Relaxed structures: P-3m1 Ge2As2Te5(0001) on R-3 SbI3(0001)

3 cells of Ge2As2Te5(0001) on 1 of SbI3(0001), with [01-10] along [1-210]; the film is strained by +4.4% and +4.4% in the plane and −4.0% along its normal. The learned potential PET-MAD placed the film on the substrate, for up to three pairs of terminations. DFT then relaxed up to 6 Å on each side of the interface, with the rest of the substrate held and the rest of the film rigid, and the same atoms of each slab alone.

The interface (12 As, 12 Ge, 18 I, 6 Sb and 30 Te atoms), relaxed in r2SCAN+rVV10:
78
Lattice="7.4315 0 0 -3.7157 6.4359 0 0 0 64" pbc="T T F"
I 1.218 2.159 6.979
I -2.451 4.308 6.978
I 1.245 6.409 6.979
Sb 0.004 4.295 8.721
Sb 0.005 0.001 8.76
I -1.205 2.13 10.505
I 2.479 4.321 10.503
I -1.262 6.42 10.508
I 4.919 0.023 13.844
I 1.276 2.164 13.844
I 4.952 4.249 13.844
Sb 3.716 2.145 15.587
Sb 0 4.291 15.647
I -1.237 2.187 17.39
I 2.44 4.271 17.39
I -1.203 6.413 17.39
I 4.968 0.022 20.695
I 1.228 2.115 20.694
I 4.911 4.309 20.694
Sb 7.415 0.001 22.45
Sb 3.698 2.147 22.483
I 2.463 0.029 24.233
I 6.155 2.134 24.229
I 2.482 4.282 24.233
Te 3.484 2.085 27.478
Te -0.224 4.236 27.465
Te 3.484 6.372 27.479
As 0.767 6.252 28.945
As 0.769 1.944 28.962
As 4.474 4.098 28.964
Te 5.992 2.096 30.774
Te 2.278 4.241 30.773
Te -1.443 6.393 30.769
Ge 3.325 1.928 32.442
Ge -0.391 4.073 32.442
Ge 3.325 6.218 32.442
Te 1.051 2.107 34.156
Te 4.766 4.253 34.156
Te 1.051 6.398 34.156
Ge 5.808 1.913 35.9
Ge 2.092 4.058 35.9
Ge -1.623 6.204 35.9
Te 3.478 2.063 37.521
Te -0.238 4.208 37.521
Te 3.478 6.353 37.521
As 0.808 1.826 39.382
As 4.523 3.972 39.382
As 0.808 6.117 39.382
Te 5.916 2.013 40.834
Te 2.201 4.158 40.834
Te -1.515 6.303 40.834
Te 3.442 2.053 43.759
Te -0.274 4.198 43.759
Te 3.442 6.343 43.759
As 0.786 1.931 45.214
As 4.502 4.076 45.214
As 0.786 6.221 45.214
Te 5.97 2.074 47.033
Te 2.254 4.219 47.033
Te -1.462 6.364 47.033
Ge 3.325 1.928 48.656
Ge -0.391 4.073 48.656
Ge 3.325 6.218 48.656
Te 1.051 2.107 50.371
Te 4.766 4.253 50.371
Te 1.051 6.398 50.371
Ge 5.808 1.913 52.115
Ge 2.092 4.058 52.115
Ge -1.623 6.204 52.115
Te 3.504 2.083 53.748
Te -0.212 4.229 53.748
Te 3.504 6.374 53.748
As 0.827 1.814 55.572
As 4.543 3.959 55.572
As 0.827 6.105 55.572
Te 5.964 2.064 57.056
Te 2.248 4.21 57.056
Te -1.468 6.355 57.056

The strained slab of P-3m1 Ge2As2Te5(0001) alone (12 As, 12 Ge and 30 Te atoms), relaxed in r2SCAN+rVV10:
54
Lattice="7.4315 0 0 -3.7157 6.4359 0 0 0 43.2" pbc="T T F"
Te 3.492 2.088 6.806
Te -0.224 4.234 6.807
Te 3.492 6.379 6.806
As 0.781 1.944 8.284
As 4.496 4.089 8.283
As 0.781 6.235 8.283
Te 5.994 2.097 10.098
Te 2.278 4.243 10.099
Te -1.437 6.387 10.1
Ge 3.333 1.927 11.761
Ge -0.383 4.072 11.761
Ge 3.333 6.217 11.761
Te 1.058 2.106 13.475
Te 4.774 4.252 13.475
Te 1.058 6.397 13.475
Ge 5.816 1.912 15.219
Ge 2.1 4.057 15.219
Ge -1.615 6.203 15.219
Te 3.486 2.062 16.84
Te -0.23 4.207 16.84
Te 3.486 6.352 16.84
As 0.815 1.825 18.701
As 4.531 3.971 18.701
As 0.815 6.116 18.701
Te 5.924 2.011 20.153
Te 2.208 4.157 20.153
Te -1.507 6.302 20.153
Te 3.45 2.052 23.078
Te -0.266 4.197 23.078
Te 3.45 6.343 23.078
As 0.794 1.93 24.533
As 4.51 4.075 24.533
As 0.794 6.221 24.533
Te 5.977 2.073 26.352
Te 2.261 4.218 26.352
Te -1.454 6.363 26.352
Ge 3.333 1.927 27.975
Ge -0.383 4.072 27.975
Ge 3.333 6.217 27.975
Te 1.058 2.106 29.69
Te 4.774 4.252 29.69
Te 1.058 6.397 29.69
Ge 5.816 1.912 31.434
Ge 2.1 4.057 31.434
Ge -1.615 6.203 31.434
Te 3.512 2.083 33.067
Te -0.204 4.228 33.067
Te 3.512 6.373 33.067
As 0.835 1.813 34.891
As 4.551 3.959 34.891
As 0.835 6.104 34.891
Te 5.972 2.063 36.375
Te 2.256 4.209 36.375
Te -1.46 6.354 36.375
